ScAt3 (Cmcm)

This crystal was derived from LaAt3 (Cmcm; itself a constructed crystal) by replacing La by Sc.

The geometry is from r2SCAN+D3(BJ) (our DFT code, 620 eV cutoff) under symmetry constraints. Values from the hybrid HSE06+D3(BJ) (our DFT code) and rVV10 (our DFT code) follow a separate relaxation.

Computing times, on virtual CPUs of a shared AMD EPYC server
Method | k-points | One run
r2SCAN+D3(BJ) (our DFT code) | 9×9×4 | 2.4 min on 2 CPUs
rVV10 (our DFT code) | 9×9×4 | 63 s on 8 CPUs
r2SCAN+D3(BJ)-ATM (our DFT code) | 9×9×4 | 3.1 min on 2 CPUs
DD-r2SCANH (our DFT code) | 4×4×2 | 97 s on 4 CPUs
HSE06+D3(BJ) (our DFT code) | 4×4×2 | 79 s on 4 CPUs
HSE06+D3(BJ) (VASP) | 4×4×2 | not given
One run is the wall time to compute the 8-atom cell from scratch, at fixed geometry with those k-points, plus any analysis of its bands, orbitals and charges, which differs between methods. One run of DD-r2SCANH (our DFT code) leaves out the run for its permittivity. Semilocal runs correct the energies, forces and stresses of HSE06+D3(BJ) (our DFT code) for a coarse k-mesh, and a single run's time leaves them out.

The cell's proportions changed by 28% as it relaxed. Spin-orbit coupling splits the 6p bands of At by 2 eV or more, so the gaps, masses and densities of states of a method without it are rough. HSE06+D3(BJ) (our DFT code): In tests on layered crystals, this functional made a layer's own lattice about 1% too small, and put the layers about 3% too close. The HSE06+D3(BJ) k-mesh is coarse, which can put its gap about 0.05 eV off.

The crystal is orthorhombic (Cmcm). Its primitive cell in extended XYZ format, in Å:
8
Lattice="1.9533 -7.0291 0 1.9533 7.0291 0 0 0 11.8319" pbc="T T T"
Sc 1.953 -3.003 2.958
Sc 1.953 3.003 8.874
At 1.953 1.735 2.958
At 1.953 -1.735 8.874
At 1.953 -5.212 6.913
At 1.953 5.212 4.919
At 1.953 5.212 0.997
At 1.953 -5.212 10.835

Sc has 6 At at 3.01 Å.

Property | Method and value
Band gap (eV) | r2SCAN+D3(BJ) gives 1.52, HSE06+D3(BJ) gives 1.93, rVV10 gives 1.10
Formation energy (eV/atom) | r2SCAN+D3(BJ) gives −1.388, HSE06+D3(BJ) gives −1.415, rVV10 gives −1.124
Volume per atom (Å³) | r2SCAN+D3(BJ) gives 40.61, HSE06+D3(BJ) gives 36.64, rVV10 gives 40.19
Bulk modulus (GPa) | HSE06+D3(BJ) gives 18
Harmonic-mean electron mass (m_e) | r2SCAN+D3(BJ) gives 0.774
Harmonic-mean hole mass (m_e) | r2SCAN+D3(BJ) gives 0.36

In r2SCAN+D3(BJ) the gap is indirect; the valence edge is mainly At p; the conduction edge is mainly Sc d.

At 0 K, r2SCAN+D3(BJ) finds no imaginary vibration at the zone centre.